Relaxed structures: AuAl2 with Ga on 1 of 14 Al sites

The cell and atoms relaxed within their starting symmetry. The learned potential PET-MAD chose the sites of any additives.

The crystal (Al13Au7Ga), relaxed in r2SCAN:
{"group": "R3", "cell": {"a": 11.246, "c": 10.419}, "sites": [["Al", "3a", 0, 0, 0.3212], ["Al", "9b", 0.0473, 0.2382, 0.4879], ["Al", "9b", 0.0478, 0.2381, 0.9881], ["Al", "9b", 0.1432, 0.7144, 0.8215], ["Al", "9b", 0.1434, 0.7147, 0.3216], ["Au", "3a", 0, 0, 0.5694], ["Au", "9b", 0.0476, 0.238, 0.238], ["Au", "9b", 0.1412, 0.7148, 0.5722], ["Ga", "3a", 0, 0, 0.8217]]}
